Relaxed surfaces of NdZnGa (P63mc)

Miller indices refer to the conventional cell with roughly a = 4.5 Å, c = 7.5 Å. A slab's termination, or an adsorbate's site, needn't be the most stable one. Unless it was free, the lattice is the bulk crystal's, which may come from another functional.

A (10-10) slab (6 Ga, 6 Nd and 6 Zn atoms), relaxed in RPBE with the first 6 atoms held:
18
Lattice="4.5555 0 0 0 7.6301 0 0 0 26.0406" pbc="T T F"
Nd 2.278 0.003 11.705
Nd 2.278 3.819 11.705
Zn 0 1.691 13.02
Ga 0 5.95 13.02
Ga 2.278 2.135 14.335
Zn 2.278 5.506 14.335
Nd 0 0.013 7.973
Nd 0 3.809 8.017
Zn 2.278 1.824 8.943
Ga 2.278 5.824 8.963
Ga 0 1.986 10.416
Zn 0 5.655 10.421
Nd 0 3.856 15.527
Nd 0 0.011 15.741
Ga 2.278 5.942 17.019
Zn 2.278 1.692 17.051
Ga 0 2.39 18.092
Zn 0 5.169 18.126

A (10-10) slab (6 Ga, 6 Nd and 6 Zn atoms), relaxed in RPBE with the first 10 atoms held:
18
Lattice="4.5555 0 0 0 7.6301 0 0 0 26.0406" pbc="T T F"
Nd 0 0.013 6.723
Nd 0 3.809 6.767
Zn 2.278 1.824 7.693
Ga 2.278 5.824 7.713
Ga 0 1.986 9.166
Zn 0 5.655 9.171
Nd 2.278 0.003 10.455
Nd 2.278 3.819 10.455
Zn 0 1.691 11.77
Ga 0 5.95 11.77
Ga 2.278 1.669 13.149
Zn 2.278 6.07 13.163
Nd 0 3.863 13.986
Nd 0 0.072 14.717
Zn 2.278 2.315 15.749
Ga 2.278 5.497 15.752
Zn 0 5.173 16.841
Ga 0 2.539 16.868

A (10-10) slab with H added as an adsorbate (12 Ga, 1 H, 12 Nd and 12 Zn atoms), relaxed in RPBE with the first 20 atoms held:
37
Lattice="4.5555 7.6301 0 -4.5555 7.6301 0 0 0 26.0406" pbc="T T F"
Ga 0 2.39 6.699
Zn 0 5.169 6.665
Ga 0 10.02 6.699
Zn 0 12.799 6.665
Zn -2.278 9.322 7.74
Zn 2.278 9.322 7.74
Ga -2.278 5.942 7.772
Ga 2.278 5.942 7.772
Nd 0 0.011 9.049
Nd 0 7.641 9.049
Nd 0 3.856 9.263
Nd 0 11.486 9.263
Zn -2.278 5.506 10.455
Zn 2.278 5.506 10.455
Ga -2.278 9.766 10.455
Ga 2.278 9.766 10.455
Zn 0 1.691 11.77
Ga 0 5.95 11.77
Zn 0 9.321 11.77
Ga 0 13.581 11.77
Nd -2.277 3.829 13.094
Nd 2.277 3.829 13.094
Nd -2.273 7.627 13.121
Nd 2.273 7.627 13.121
Ga 0 9.642 14.349
Ga 0 2.041 14.385
Zn 0 5.599 14.429
Zn 0 13.269 14.402
Zn -2.247 9.436 15.792
Zn 2.247 9.436 15.792
Ga -2.289 5.857 15.874
Ga 2.289 5.857 15.874
Nd 0 7.648 16.842
Nd 0 11.429 16.769
Nd 0 3.697 16.918
Nd 0 0.139 16.953
H 0 1.932 18.377

A (10-10) slab with H added as an adsorbate (12 Ga, 1 H, 12 Nd and 12 Zn atoms), relaxed in RPBE with the first 20 atoms held:
37
Lattice="4.5555 7.6301 0 -4.5555 7.6301 0 0 0 26.0406" pbc="T T F"
Nd 0 0.013 6.723
Nd 0 7.643 6.723
Nd 0 3.809 6.767
Nd 0 11.439 6.767
Ga -2.278 5.824 7.713
Ga 2.278 5.824 7.713
Zn -2.278 9.454 7.693
Zn 2.278 9.454 7.693
Ga 0 1.986 9.166
Zn 0 5.655 9.171
Ga 0 9.616 9.166
Zn 0 13.285 9.171
Nd -2.278 3.819 10.455
Nd 2.278 3.819 10.455
Nd -2.278 7.634 10.455
Nd 2.278 7.634 10.455
Zn 0 1.691 11.77
Ga 0 5.95 11.77
Zn 0 9.321 11.77
Ga 0 13.581 11.77
Zn -2.288 6.094 13.169
Zn 2.288 6.094 13.169
Ga -2.283 9.27 13.168
Ga 2.283 9.27 13.168
Nd 0 3.859 13.936
Nd 0 11.478 13.966
Nd 0 0.107 14.749
Nd 0 7.678 14.719
Ga -2.258 5.401 15.726
Ga 2.259 5.402 15.726
Zn -2.297 10.065 15.732
Zn 2.295 10.064 15.731
Zn 0.001 12.89 16.826
Ga -0.002 2.42 16.939
Zn 0.001 5.13 16.888
Ga -0.001 10.202 16.851
H -0.001 3.73 18.071

A (10-10) slab with H added as an adsorbate (12 Ga, 1 H, 12 Nd and 12 Zn atoms), relaxed in RPBE with the first 20 atoms held:
37
Lattice="4.5555 7.6301 0 -4.5555 7.6301 0 0 0 26.0406" pbc="T T F"
Nd 0 0.013 6.723
Nd 0 7.643 6.723
Nd 0 3.809 6.767
Nd 0 11.439 6.767
Ga -2.278 5.824 7.713
Ga 2.278 5.824 7.713
Zn -2.278 9.454 7.693
Zn 2.278 9.454 7.693
Ga 0 1.986 9.166
Zn 0 5.655 9.171
Ga 0 9.616 9.166
Zn 0 13.285 9.171
Nd -2.278 3.819 10.455
Nd 2.278 3.819 10.455
Nd -2.278 7.634 10.455
Nd 2.278 7.634 10.455
Zn 0 1.691 11.77
Ga 0 5.95 11.77
Zn 0 9.321 11.77
Ga 0 13.581 11.77
Zn -2.256 5.762 13.095
Zn 2.256 5.768 13.097
Ga -2.273 9.567 13.077
Ga 2.273 9.565 13.077
Nd 0 11.505 14.135
Nd 0 3.785 14.259
Nd 0.004 0.039 14.543
Nd -0.003 7.681 14.562
Ga -2.28 5.861 15.756
Ga 2.281 5.877 15.756
Zn -2.315 9.608 15.759
Zn 2.318 9.593 15.757
Zn 0.004 5.195 16.811
Ga 0.005 10.081 16.789
Zn -0.004 12.785 16.81
Ga -0.002 2.536 17.032
H -0.001 2.017 18.528
